Relaxed structures: Fm-3m Al(111) on Pm-3n Nb3Au(111)

7 cells of Al(111) on 1 of Nb3Au(111), with [12-3] along [10-1]; the film is strained by −1.1% and −1.1% in the plane and +1.1% along its normal. The learned potential PET-MAD placed the film on the substrate, for up to three pairs of terminations. DFT then relaxed up to 6 Å on each side of the interface, with the rest of the substrate held and the rest of the film rigid, and the same atoms of each slab alone.

The interface (Al42Au8Nb24), relaxed in r2SCAN+rVV10:
74
Lattice="7.3587 0 0 -3.6793 6.3728 0 0 0 38.4" pbc="T T F"
Au -0.007 4.253 6.798
Nb 1.726 0.169 7.477
Nb 6.346 1.427 7.48
Nb 2.949 4.786 7.479
Au 3.676 2.122 7.986
Nb 0.849 2.538 8.812
Nb -1.915 4.368 8.813
Nb 1.059 5.843 8.813
Au 0.002 0 9.744
Nb 2.783 0.534 10.243
Nb 5.501 2.143 10.244
Nb 2.748 3.698 10.246
Au -0.002 4.245 11.028
Nb 5.471 0 11.822
Nb 0.944 1.63 11.825
Nb 4.62 4.74 11.826
Au 3.679 2.124 12.531
Nb -0.932 2.636 13.287
Nb 1.848 4.24 13.3
Nb -0.926 5.85 13.301
Au 7.351 0.009 14.027
Nb 4.564 0.557 14.841
Nb 1.885 2.13 14.835
Nb 4.591 3.685 14.824
Au 0 4.223 15.52
Nb 1.832 0.007 16.279
Nb 6.409 1.572 16.294
Nb 2.788 4.772 16.268
Au 3.682 2.149 17.131
Nb 0.958 5.776 17.741
Nb 0.848 2.661 17.839
Nb -1.782 4.299 17.852
Al 3.665 6.362 18.317
Al 2.646 0.613 19.034
Al 5.494 1.831 19.139
Al 2.871 3.871 19.07
Al 0.097 4.322 20.026
Al 0.619 1.595 20.356
Al -2.546 5.014 20.376
Al 2.893 0.974 21.979
Al 5.563 1.913 22.014
Al 3.429 3.704 22.283
Al 1.343 5.58 22.275
Al 0.262 0.082 22.494
Al 0.846 2.901 22.517
Al -1.219 4.627 22.515
Al 4.51 0.723 24.717
Al -0.22 1.633 24.717
Al 2.408 2.543 24.717
Al 5.036 3.454 24.717
Al 0.305 4.364 24.717
Al 2.933 5.275 24.717
Al -1.797 6.185 24.717
Al 6.087 0.419 27.038
Al 1.357 1.33 27.038
Al 3.985 2.24 27.038
Al -0.746 3.151 27.038
Al 1.882 4.061 27.038
Al -2.848 4.971 27.038
Al -0.22 5.882 27.038
Al 0.309 0.111 29.353
Al 2.937 1.022 29.353
Al 5.566 1.932 29.353
Al 0.835 2.842 29.353
Al 3.463 3.753 29.353
Al -1.268 4.663 29.353
Al 1.361 5.574 29.353
Al 4.513 0.711 31.687
Al -0.218 1.622 31.687
Al 2.41 2.532 31.687
Al 5.038 3.442 31.687
Al 0.308 4.353 31.687
Al 2.936 5.263 31.687
Al -1.795 6.174 31.687

The strained slab of Fm-3m Al(111) alone (Al42), relaxed in r2SCAN+rVV10:
42
Lattice="7.3587 0 0 -3.6793 6.3728 0 0 0 25.6" pbc="T T F"
Al 6.064 0.39 6.955
Al 1.334 1.3 6.955
Al 3.962 2.211 6.955
Al -0.769 3.121 6.955
Al 1.859 4.031 6.955
Al 4.487 4.942 6.955
Al -0.243 5.852 6.955
Al 0.264 0.091 9.303
Al 2.892 1.002 9.303
Al 5.52 1.912 9.303
Al 0.789 2.823 9.303
Al 3.417 3.733 9.303
Al -1.313 4.643 9.303
Al 1.315 5.554 9.303
Al 4.468 0.704 11.639
Al -0.263 1.614 11.639
Al 2.365 2.524 11.639
Al 4.994 3.435 11.639
Al 0.263 4.345 11.639
Al 2.891 5.255 11.639
Al -1.839 6.166 11.639
Al 6.045 0.4 13.961
Al 1.314 1.31 13.961
Al 3.942 2.221 13.961
Al -0.788 3.131 13.961
Al 1.84 4.042 13.961
Al 4.468 4.952 13.961
Al -0.263 5.862 13.961
Al 0.267 0.092 16.276
Al 2.895 1.002 16.276
Al 5.523 1.913 16.276
Al 0.793 2.823 16.276
Al 3.421 3.734 16.276
Al -1.31 4.644 16.276
Al 1.318 5.554 16.276
Al 4.47 0.692 18.61
Al -0.26 1.603 18.61
Al 2.368 2.513 18.61
Al 4.996 3.423 18.61
Al 0.265 4.334 18.61
Al 2.894 5.244 18.61
Al -1.837 6.154 18.61

The interface (Al42Au8Nb24), relaxed in r2SCAN+rVV10:
74
Lattice="7.3587 0 0 -3.6793 6.3728 0 0 0 38.4" pbc="T T F"
Nb 1.691 0.19 7.07
Nb 6.349 1.379 7.073
Nb 2.992 4.811 7.07
Au 3.678 2.122 7.479
Nb 0.806 2.604 8.295
Nb -1.835 4.37 8.296
Nb 1.026 5.776 8.295
Au -3.676 6.372 9.321
Nb 2.798 0.535 9.768
Nb 5.494 2.152 9.768
Nb 2.742 3.686 9.77
Au -0.002 4.245 10.574
Nb 5.463 0.003 11.363
Nb 0.951 1.636 11.366
Nb 4.62 4.73 11.368
Au 3.679 2.124 12.069
Nb -0.936 2.645 12.831
Nb 1.854 4.236 12.834
Nb -0.919 5.862 12.837
Au 3.678 6.371 13.538
Nb 4.587 0.527 14.369
Nb 1.851 2.135 14.378
Nb 4.611 3.704 14.381
Au 0.003 4.243 15.057
Nb -0.917 1.596 15.785
Nb 2.749 4.766 15.786
Nb -1.827 6.363 15.786
Au 3.685 2.116 16.612
Nb 0.813 2.716 17.39
Nb -1.73 4.308 17.39
Nb 0.924 5.71 17.388
Au -3.676 6.367 18.003
Al 2.648 0.69 18.612
Al 5.442 1.938 18.609
Al 2.965 3.731 18.61
Al -0.001 4.246 19.645
Al 0.608 1.624 19.998
Al -2.565 5.039 20.003
Al 1.96 6.081 19.999
Al 3.671 2.115 21.083
Al 1.626 0.352 22.128
Al 6.235 1.233 22.128
Al 3.171 4.782 22.126
Al 1.088 3.064 22.155
Al -1.585 3.89 22.163
Al 0.468 5.788 22.157
Al 4.724 0.91 24.457
Al 2.096 1.82 24.457
Al -0.532 2.731 24.457
Al 4.198 3.641 24.457
Al 1.57 4.551 24.457
Al -1.058 5.462 24.457
Al 3.673 6.372 24.457
Al 3.147 0.606 26.778
Al 0.519 1.517 26.778
Al 5.25 2.427 26.778
Al 2.622 3.337 26.778
Al -0.006 4.248 26.778
Al -2.635 5.158 26.778
Al 2.096 6.069 26.778
Al 1.568 0.309 29.093
Al 6.299 1.219 29.093
Al 3.671 2.129 29.093
Al 1.043 3.04 29.093
Al -1.585 3.95 29.093
Al 3.145 4.861 29.093
Al 0.517 5.771 29.093
Al 7.343 0.007 31.427
Al 4.715 0.918 31.427
Al 2.087 1.828 31.427
Al -0.541 2.738 31.427
Al 4.19 3.649 31.427
Al 1.562 4.559 31.427
Al -1.067 5.47 31.427
